Relaxed structures: Fd-3m Si(110) on Pna21 ZnGeN2(010)

4 cells of Si(110) on 3 of ZnGeN2(010), with [001] along [100]; the film is strained by +1.2% and +0.1% in the plane and −0.2% along its normal. The learned potential PET-MAD placed the film on the substrate, for up to three pairs of terminations. DFT then relaxed up to 6 Å on each side of the interface, with the rest of the substrate held and the rest of the film rigid, and the same atoms of each slab alone.

The interface (Ge36H8N72Si96Zn36), relaxed in r2SCAN+rVV10:
248
Lattice="0 5.4392 0 -15.5458 0 0 0 0 56" pbc="T T F"
N -12.382 2.27 7.143
N -7.2 2.27 7.143
N -2.019 2.27 7.143
N -14.796 0.405 7.425
N -9.614 0.405 7.425
N -4.432 0.405 7.425
Zn -10.514 2.155 7.449
Zn -5.332 2.155 7.449
Zn -0.15 2.155 7.449
Ge -13.048 0.713 7.589
Ge -7.866 0.713 7.589
Ge -2.684 0.713 7.589
Zn -12.967 3.211 8.839
Zn -7.785 3.211 8.839
Zn -2.603 3.211 8.839
N -12.213 5.062 8.796
N -7.031 5.062 8.796
N -1.85 5.062 8.796
Ge -15.534 5.018 8.894
Ge -10.352 5.018 8.894
Ge -5.17 5.018 8.894
N -14.993 3.254 8.999
N -9.811 3.254 8.999
N -4.629 3.254 8.999
N -14.993 0.531 10.419
N -9.811 0.531 10.419
N -4.629 0.531 10.419
Ge -10.372 2.307 10.518
Ge -5.19 2.307 10.518
Ge -0.008 2.307 10.518
Zn -12.957 0.462 10.558
Zn -7.775 0.462 10.558
Zn -2.593 0.462 10.558
N -12.232 2.367 10.596
N -7.05 2.367 10.596
N -1.868 2.367 10.596
N -14.815 3.08 12.022
N -9.633 3.08 12.022
N -4.451 3.08 12.022
Ge -12.955 3.138 12.117
Ge -7.773 3.138 12.117
Ge -2.591 3.138 12.117
Zn -15.542 4.986 12.11
Zn -10.36 4.986 12.11
Zn -5.178 4.986 12.11
N -12.394 4.909 12.214
N -7.212 4.909 12.214
N -2.03 4.909 12.214
N -12.394 2.189 13.622
N -7.212 2.189 13.622
N -2.03 2.189 13.622
Ge -12.955 0.418 13.719
Ge -7.773 0.418 13.719
Ge -2.591 0.418 13.719
Zn -15.542 2.267 13.726
Zn -10.36 2.267 13.726
Zn -5.178 2.267 13.726
N -14.815 0.36 13.814
N -9.633 0.36 13.814
N -4.451 0.36 13.814
N -12.224 5.079 15.232
N -7.042 5.079 15.232
N -1.86 5.079 15.232
Zn -12.951 3.172 15.32
Zn -7.769 3.172 15.32
Zn -2.587 3.172 15.32
Ge -10.364 5.021 15.327
Ge -5.182 5.021 15.327
Ge 0 5.021 15.327
N -14.985 3.25 15.424
N -9.803 3.25 15.424
N -4.621 3.25 15.424
N -14.985 0.53 16.832
N -9.803 0.53 16.832
N -4.621 0.53 16.832
Zn -12.951 0.453 16.936
Zn -7.769 0.453 16.936
Zn -2.587 0.453 16.936
Ge -10.364 2.301 16.929
Ge -5.182 2.301 16.929
Ge 0 2.301 16.929
N -12.224 2.36 17.024
N -7.042 2.36 17.024
N -1.86 2.36 17.024
N -14.815 3.08 18.442
N -9.633 3.08 18.442
N -4.451 3.08 18.442
Ge -12.955 3.138 18.537
Ge -7.773 3.138 18.537
Ge -2.591 3.138 18.537
Zn -15.542 4.986 18.53
Zn -10.36 4.986 18.53
Zn -5.178 4.986 18.53
N -12.394 4.909 18.634
N -7.212 4.909 18.634
N -2.03 4.909 18.634
N -12.394 2.189 20.042
N -7.212 2.189 20.042
N -2.03 2.189 20.042
Ge -12.949 0.421 20.138
Ge -7.774 0.419 20.145
Ge -2.592 0.42 20.127
Zn -15.54 2.254 20.143
Zn -10.364 2.265 20.114
N -4.453 0.344 20.238
N -14.81 0.352 20.226
N -9.629 0.376 20.199
Zn -5.185 2.253 20.151
N -1.851 5.073 21.619
Zn -12.931 3.192 21.738
N -9.819 3.268 21.745
Ge -10.351 5.041 21.712
Ge -5.201 4.987 21.731
Ge 0 4.994 21.717
N -12.219 5.097 21.654
N -7.054 5.089 21.68
Zn -7.784 3.17 21.769
Zn -2.592 3.185 21.754
N -14.962 3.235 21.868
N -4.624 3.221 21.897
N -14.978 0.492 23.218
N -4.578 0.487 23.223
N -9.806 0.584 23.188
Zn -2.549 0.515 23.285
Ge -0.014 2.247 23.325
Ge -10.36 2.359 23.289
Zn -12.935 0.479 23.357
Ge -5.197 2.235 23.382
N -12.242 2.394 23.439
N -1.841 2.406 23.425
Zn -7.78 0.473 23.459
N -7.038 2.373 23.495
N -9.64 3.302 24.632
Zn -4.996 4.768 24.769
Zn -15.491 4.867 24.847
N -1.983 5.002 24.944
Zn -10.414 5.055 24.886
N -14.879 2.864 25.015
N -4.361 2.878 24.973
Ge -7.847 3.218 24.996
Ge -12.863 3.095 25.051
Ge -2.346 3.14 25.125
N -12.769 4.944 25.137
N -6.98 4.916 25.123
Si -2.111 0.565 26.386
Si -4.323 1.713 26.399
Si -15.479 1.757 26.406
Si -13.467 0.288 26.587
Si -6.448 0.338 26.596
Si -9.964 0.731 26.807
Si -11.911 1.965 26.929
Si -8.02 1.951 26.96
Si -2.154 4.491 28.317
Si -4.143 3.099 28.403
Si -0.183 3.103 28.418
Si -6.024 4.537 28.548
Si -13.862 4.534 28.568
Si -9.968 4.682 28.62
Si -11.896 3.328 28.752
Si -8.019 3.345 28.756
Si -2.171 0.388 30.36
Si -6.016 0.501 30.448
Si -4.074 1.827 30.415
Si -0.27 1.824 30.419
Si -13.875 0.504 30.457
Si -9.948 0.527 30.535
Si -11.904 1.821 30.519
Si -7.989 1.827 30.517
Si -11.889 3.204 32.377
Si -8.002 3.204 32.377
Si -4.116 3.204 32.377
Si -0.23 3.204 32.377
Si -13.832 4.554 32.377
Si -9.946 4.554 32.377
Si -6.059 4.554 32.377
Si -2.173 4.554 32.377
Si -13.832 0.484 34.294
Si -9.946 0.484 34.294
Si -6.059 0.484 34.294
Si -2.173 0.484 34.294
Si -11.889 1.835 34.294
Si -8.002 1.835 34.294
Si -4.116 1.835 34.294
Si -0.23 1.835 34.294
Si -11.889 3.204 36.211
Si -8.002 3.204 36.211
Si -4.116 3.204 36.211
Si -0.23 3.204 36.211
Si -13.832 4.554 36.211
Si -9.946 4.554 36.211
Si -6.059 4.554 36.211
Si -2.173 4.554 36.211
Si -13.832 0.484 38.127
Si -9.946 0.484 38.127
Si -6.059 0.484 38.127
Si -2.173 0.484 38.127
Si -11.889 1.835 38.127
Si -8.002 1.835 38.127
Si -4.116 1.835 38.127
Si -0.23 1.835 38.127
Si -11.889 3.204 40.044
Si -8.002 3.204 40.044
Si -4.116 3.204 40.044
Si -0.23 3.204 40.044
Si -13.832 4.554 40.044
Si -9.946 4.554 40.044
Si -6.059 4.554 40.044
Si -2.173 4.554 40.044
Si -13.832 0.484 41.96
Si -9.946 0.484 41.96
Si -6.059 0.484 41.96
Si -2.173 0.484 41.96
Si -11.889 1.835 41.96
Si -8.002 1.835 41.96
Si -4.116 1.835 41.96
Si -0.23 1.835 41.96
Si -11.887 3.208 43.868
Si -8.001 3.208 43.868
Si -4.114 3.208 43.868
Si -0.228 3.208 43.868
Si -13.828 4.556 43.87
Si -9.942 4.556 43.87
Si -6.056 4.556 43.87
Si -2.169 4.556 43.87
Si -13.826 0.494 45.777
Si -9.94 0.494 45.777
Si -6.053 0.494 45.777
Si -2.167 0.494 45.777
Si -11.882 1.837 45.778
Si -7.996 1.837 45.778
Si -4.109 1.837 45.778
Si -0.223 1.837 45.778
Si -11.881 3.227 47.668
Si -7.995 3.227 47.668
Si -4.108 3.227 47.668
Si -0.222 3.227 47.668
Si -13.823 4.549 47.667
Si -9.937 4.549 47.667
Si -6.05 4.549 47.667
Si -2.164 4.549 47.667
H -11.877 2.365 48.89
H -7.99 2.365 48.89
H -4.104 2.365 48.89
H -0.217 2.365 48.89
H -13.823 5.409 48.89
H -9.937 5.409 48.89
H -6.05 5.409 48.89
H -2.164 5.409 48.89

The strained slab of Fd-3m Si(110) alone (H8Si96), relaxed in r2SCAN+rVV10:
104
Lattice="0 5.4392 0 -15.5458 0 0 0 0 35.84" pbc="T T F"
Si -11.912 1.98 6.707
Si -8.026 1.98 6.708
Si -4.139 1.98 6.708
Si -0.253 1.98 6.707
Si -13.855 0.872 7.389
Si -9.969 0.872 7.389
Si -6.082 0.872 7.39
Si -2.196 0.872 7.389
Si -11.912 3.182 8.752
Si -8.025 3.182 8.753
Si -4.138 3.182 8.752
Si -0.252 3.182 8.752
Si -13.855 4.505 8.811
Si -9.969 4.505 8.812
Si -6.082 4.505 8.812
Si -2.195 4.505 8.812
Si -13.855 0.501 10.713
Si -9.969 0.501 10.714
Si -6.081 0.501 10.714
Si -2.195 0.501 10.713
Si -11.912 1.852 10.7
Si -8.025 1.852 10.7
Si -4.138 1.852 10.7
Si -0.252 1.853 10.7
Si -11.911 3.209 12.629
Si -8.024 3.209 12.629
Si -4.138 3.209 12.629
Si -0.251 3.209 12.629
Si -13.854 4.559 12.629
Si -9.967 4.559 12.629
Si -6.081 4.559 12.629
Si -2.195 4.559 12.629
Si -13.854 0.489 14.545
Si -9.968 0.489 14.545
Si -6.081 0.489 14.545
Si -2.195 0.489 14.545
Si -11.911 1.84 14.545
Si -8.024 1.84 14.545
Si -4.138 1.84 14.545
Si -0.251 1.84 14.545
Si -11.911 3.209 16.462
Si -8.024 3.209 16.462
Si -4.138 3.209 16.462
Si -0.251 3.209 16.462
Si -13.854 4.559 16.462
Si -9.967 4.559 16.462
Si -6.081 4.559 16.462
Si -2.195 4.559 16.462
Si -13.854 0.489 18.379
Si -9.968 0.489 18.379
Si -6.081 0.489 18.379
Si -2.195 0.489 18.379
Si -11.911 1.84 18.379
Si -8.024 1.84 18.379
Si -4.138 1.84 18.379
Si -0.251 1.84 18.379
Si -11.911 3.209 20.295
Si -8.024 3.209 20.295
Si -4.138 3.209 20.295
Si -0.251 3.209 20.295
Si -13.854 4.559 20.295
Si -9.967 4.559 20.295
Si -6.081 4.559 20.295
Si -2.195 4.559 20.295
Si -13.854 0.489 22.212
Si -9.968 0.489 22.212
Si -6.081 0.489 22.212
Si -2.195 0.489 22.212
Si -11.911 1.84 22.212
Si -8.024 1.84 22.212
Si -4.138 1.84 22.212
Si -0.251 1.84 22.212
Si -11.909 3.213 24.12
Si -8.023 3.213 24.12
Si -4.136 3.213 24.12
Si -0.25 3.213 24.12
Si -13.85 4.561 24.121
Si -9.964 4.561 24.121
Si -6.077 4.561 24.121
Si -2.191 4.561 24.121
Si -13.848 0.499 26.028
Si -9.962 0.499 26.028
Si -6.075 0.499 26.028
Si -2.189 0.499 26.028
Si -11.904 1.842 26.029
Si -8.018 1.842 26.029
Si -4.131 1.842 26.029
Si -0.245 1.842 26.029
Si -11.903 3.231 27.92
Si -8.016 3.231 27.92
Si -4.13 3.231 27.92
Si -0.244 3.231 27.92
Si -13.845 4.554 27.919
Si -9.959 4.554 27.919
Si -6.072 4.554 27.919
Si -2.186 4.554 27.919
H -11.899 2.369 29.141
H -8.012 2.369 29.141
H -4.126 2.369 29.141
H -0.239 2.369 29.141
H -13.845 5.414 29.141
H -9.959 5.414 29.141
H -6.072 5.414 29.141
H -2.186 5.414 29.141

The interface (Ge36H8N72Si96Zn36), relaxed in r2SCAN+rVV10:
248
Lattice="0 5.4392 0 -15.5458 0 0 0 0 56" pbc="T T F"
N -14.841 3.039 7.163
N -9.659 3.039 7.163
N -4.477 3.039 7.163
N -12.385 4.91 7.415
N -7.203 4.91 7.415
N -2.021 4.91 7.415
Zn -10.479 4.74 7.482
Zn -5.297 4.74 7.482
Zn -0.115 4.74 7.482
Ge -13.172 3.295 7.571
Ge -7.99 3.295 7.571
Ge -2.808 3.295 7.571
N -12.376 2.18 8.787
Zn -10.367 2.222 8.842
N -7.195 2.18 8.787
Zn -5.185 2.222 8.842
N -2.013 2.18 8.787
Zn -0.003 2.222 8.842
Ge -12.966 0.425 8.892
Ge -7.784 0.425 8.892
Ge -2.602 0.425 8.892
N -14.823 0.347 8.997
N -9.641 0.347 8.997
N -4.459 0.347 8.997
N -12.231 5.092 10.421
N -7.049 5.092 10.421
N -1.867 5.092 10.421
Zn -12.961 3.19 10.549
Zn -7.779 3.19 10.549
Zn -2.597 3.19 10.549
Ge -10.369 5.018 10.528
Ge -5.187 5.018 10.528
Ge -0.005 5.018 10.528
N -14.995 3.241 10.601
N -9.813 3.241 10.601
N -4.631 3.241 10.601
N -14.985 0.53 12.02
N -9.803 0.53 12.02
N -4.621 0.53 12.02
Zn -12.951 0.453 12.123
Zn -7.769 0.453 12.123
Zn -2.587 0.453 12.123
Ge -10.364 2.301 12.116
Ge -5.182 2.301 12.116
Ge 0 2.301 12.116
N -12.224 2.36 12.211
N -7.042 2.36 12.211
N -1.86 2.36 12.211
N -14.815 3.08 13.629
N -9.633 3.08 13.629
N -4.451 3.08 13.629
Ge -12.955 3.138 13.724
Ge -7.773 3.138 13.724
Ge -2.591 3.138 13.724
Zn -15.542 4.986 13.717
Zn -10.36 4.986 13.717
Zn -5.178 4.986 13.717
N -12.394 4.909 13.821
N -7.212 4.909 13.821
N -2.03 4.909 13.821
N -12.394 2.189 15.229
N -7.212 2.189 15.229
N -2.03 2.189 15.229
Ge -12.955 0.418 15.326
Ge -7.773 0.418 15.326
Ge -2.591 0.418 15.326
Zn -15.542 2.267 15.333
Zn -10.36 2.267 15.333
Zn -5.178 2.267 15.333
N -14.815 0.36 15.421
N -9.633 0.36 15.421
N -4.451 0.36 15.421
N -12.224 5.079 16.839
N -7.042 5.079 16.839
N -1.86 5.079 16.839
Zn -12.951 3.172 16.927
Zn -7.769 3.172 16.927
Zn -2.587 3.172 16.927
Ge -10.364 5.021 16.934
Ge -5.182 5.021 16.934
Ge 0 5.021 16.934
N -14.985 3.25 17.031
N -9.803 3.25 17.031
N -4.621 3.25 17.031
N -14.985 0.53 18.439
N -9.803 0.53 18.439
N -4.621 0.53 18.439
Zn -12.951 0.453 18.543
Zn -7.769 0.453 18.543
Zn -2.587 0.453 18.543
Ge -10.364 2.301 18.536
Ge -5.182 2.301 18.536
Ge 0 2.301 18.536
N -12.224 2.36 18.631
N -7.042 2.36 18.631
N -1.86 2.36 18.631
N -14.815 3.08 20.049
N -9.633 3.08 20.049
N -4.451 3.08 20.049
Ge -12.963 3.139 20.142
Ge -7.773 3.142 20.133
Ge -2.588 3.135 20.132
Zn -10.368 4.975 20.118
N -12.398 4.91 20.237
N -7.193 4.907 20.228
N -2.04 4.907 20.224
Zn -5.152 4.988 20.157
Zn -0.004 4.987 20.163
N -7.205 2.191 21.631
N -2.023 2.178 21.599
Ge -12.96 0.43 21.725
Ge -7.778 0.429 21.701
N -12.403 2.204 21.657
Zn -10.377 2.233 21.736
Zn -5.171 2.251 21.742
N -9.627 0.348 21.815
Ge -2.552 0.415 21.75
Zn -0.005 2.265 21.786
N -14.807 0.345 21.907
N -4.43 0.361 21.913
N -1.821 5.019 23.212
N -12.178 5.112 23.236
N -7.079 5.111 23.235
Zn -7.757 3.193 23.309
Zn -2.623 3.168 23.304
Ge -10.326 4.933 23.288
Zn -12.932 3.226 23.38
N -9.773 3.179 23.39
N -4.687 3.233 23.446
Ge -15.518 4.953 23.419
Ge -5.229 5 23.372
N -14.937 3.197 23.5
Zn -12.799 0.806 24.717
N -9.781 0.407 24.843
Zn -7.748 0.658 24.843
N -1.964 2.18 24.774
Zn -2.602 0.417 24.929
N -14.793 0.488 24.982
N -4.929 0.474 25.027
Ge -0.198 2.26 24.973
Ge -5.16 2.381 25.049
Ge -10.14 2.35 25.101
N -12.076 2.542 25.107
N -7.096 2.517 25.144
Si -12.109 3.722 26.427
Si -7.708 3.654 26.398
Si -9.882 4.88 26.371
Si -14.185 5.087 26.526
Si -5.683 5.122 26.545
Si -2.153 4.673 26.799
Si -4.09 3.452 26.883
Si -0.2 3.48 26.956
Si -9.916 0.98 28.281
Si -11.912 2.358 28.42
Si -7.945 2.355 28.422
Si -13.795 0.914 28.493
Si -6.071 0.916 28.518
Si -2.185 0.757 28.586
Si -4.109 2.118 28.727
Si -0.237 2.095 28.75
Si -9.935 5.06 30.33
Si -11.837 3.623 30.413
Si -8.032 3.627 30.412
Si -13.779 4.95 30.41
Si -6.088 4.947 30.421
Si -4.119 3.627 30.493
Si -0.204 3.623 30.498
Si -2.163 4.924 30.51
Si -13.82 0.894 32.355
Si -9.934 0.894 32.355
Si -6.047 0.894 32.355
Si -2.161 0.894 32.355
Si -11.877 2.244 32.355
Si -7.991 2.244 32.355
Si -4.104 2.244 32.355
Si -0.218 2.244 32.355
Si -11.877 3.614 34.272
Si -7.991 3.614 34.272
Si -4.104 3.614 34.272
Si -0.218 3.614 34.272
Si -13.82 4.964 34.272
Si -9.934 4.964 34.272
Si -6.047 4.964 34.272
Si -2.161 4.964 34.272
Si -13.82 0.894 36.188
Si -9.934 0.894 36.188
Si -6.047 0.894 36.188
Si -2.161 0.894 36.188
Si -11.877 2.244 36.188
Si -7.991 2.244 36.188
Si -4.104 2.244 36.188
Si -0.218 2.244 36.188
Si -11.877 3.614 38.105
Si -7.991 3.614 38.105
Si -4.104 3.614 38.105
Si -0.218 3.614 38.105
Si -13.82 4.964 38.105
Si -9.934 4.964 38.105
Si -6.047 4.964 38.105
Si -2.161 4.964 38.105
Si -13.82 0.894 40.021
Si -9.934 0.894 40.021
Si -6.047 0.894 40.021
Si -2.161 0.894 40.021
Si -11.877 2.244 40.021
Si -7.991 2.244 40.021
Si -4.104 2.244 40.021
Si -0.218 2.244 40.021
Si -11.877 3.614 41.938
Si -7.991 3.614 41.938
Si -4.104 3.614 41.938
Si -0.218 3.614 41.938
Si -13.82 4.964 41.938
Si -9.934 4.964 41.938
Si -6.047 4.964 41.938
Si -2.161 4.964 41.938
Si -13.819 0.898 43.846
Si -9.932 0.898 43.846
Si -6.046 0.898 43.846
Si -2.159 0.898 43.846
Si -11.873 2.246 43.847
Si -7.987 2.246 43.847
Si -4.101 2.246 43.847
Si -0.214 2.246 43.847
Si -11.871 3.623 45.754
Si -7.985 3.623 45.754
Si -4.098 3.623 45.754
Si -0.212 3.623 45.754
Si -13.814 4.966 45.755
Si -9.927 4.966 45.755
Si -6.041 4.966 45.755
Si -2.154 4.966 45.755
Si -13.812 0.916 47.646
Si -9.926 0.916 47.646
Si -6.04 0.916 47.646
Si -2.153 0.916 47.646
Si -11.868 2.239 47.644
Si -7.982 2.239 47.644
Si -4.095 2.239 47.644
Si -0.209 2.239 47.644
H -13.808 0.054 48.867
H -9.922 0.054 48.867
H -6.035 0.054 48.867
H -2.149 0.054 48.867
H -11.868 3.099 48.867
H -7.982 3.099 48.867
H -4.095 3.099 48.867
H -0.209 3.099 48.867
